Relaxed surfaces of NbAsO5 (C2)

Miller indices refer to the conventional cell with roughly a = 9.1 Å, b = 4.1 Å, c = 6.4 Å, beta = 135.0°. A slab's termination, or an adsorbate's site, needn't be the most stable one. Unless it was free, the lattice is the bulk crystal's, which may come from another functional.

A (100) slab (4 As, 4 Nb and 20 O atoms), relaxed in r2SCAN+rVV10:
28
Lattice="4.0162 0 0 0 6.5353 0 0 0 27.4706" pbc="T T F"
O 0.041 0.189 7.185
O 2.123 5.103 8.433
As 3.126 6.516 8.47
O 0.09 3.233 8.687
O 2.131 1.355 8.85
Nb 1.85 3.271 8.97
O 3.887 6.258 10.023
O 1.92 3.555 10.841
O 3.997 1.944 11.72
Nb 3.719 6.513 11.917
O 1.94 6.521 12.015
As 0.926 3.237 12.206
O 3.988 4.597 12.407
O 1.895 2.912 13.507
O 3.903 0.373 13.963
O 1.98 5.224 15.064
As 2.934 0.048 15.264
O 3.948 3.299 15.455
Nb 1.711 3.308 15.554
O 1.989 1.341 15.75
O 3.928 6.265 16.63
O 1.879 3.562 17.448
Nb 3.858 0.014 18.5
O 0.123 1.93 18.621
O 2.099 0.052 18.783
As 1.118 3.304 19
O 0.115 4.718 19.038
O 2.049 3.096 20.286

A (100) slab (6 As, 6 Nb and 30 O atoms), relaxed in r2SCAN+rVV10 with the first 14 atoms held:
42
Lattice="4.0162 0 0 0 6.5353 0 0 0 34.127" pbc="T T F"
O 3.963 0.326 14.046
O 2.052 5.219 15.082
As 3.022 0.017 15.399
Nb 1.773 3.285 15.399
O 4.015 3.285 15.399
O 2.052 1.351 15.716
O 3.963 6.244 16.752
O 1.955 3.611 17.375
O 0.044 1.969 18.411
O 2.007 0.035 18.728
Nb 3.781 0.035 18.728
As 1.014 3.303 18.728
O 0.044 4.636 19.045
O 1.955 2.994 20.081
O 0.134 0.208 7.272
O 2.201 5.111 8.452
O 0.158 3.228 8.62
As 3.212 6.518 8.551
O 2.206 1.358 8.907
Nb 1.911 3.272 8.931
O 3.93 6.236 10.111
O 1.951 3.587 10.806
O 0.01 1.943 11.718
Nb 3.754 6.517 12.024
As 0.956 3.244 12.148
O 1.978 6.531 12.096
O 0.008 4.582 12.438
O 1.963 2.911 13.431
O 3.971 0.409 20.697
O 2.016 5.273 21.689
As 2.964 0.076 21.979
O 3.986 3.324 22.031
Nb 1.746 3.338 22.103
O 2.018 1.377 22.409
O 3.959 6.268 23.321
O 1.922 3.62 24.016
Nb 3.919 0.048 25.196
O 0.198 1.962 25.22
O 2.166 0.092 25.507
As 1.204 3.337 25.576
O 0.193 4.744 25.675
O 2.143 3.112 26.855
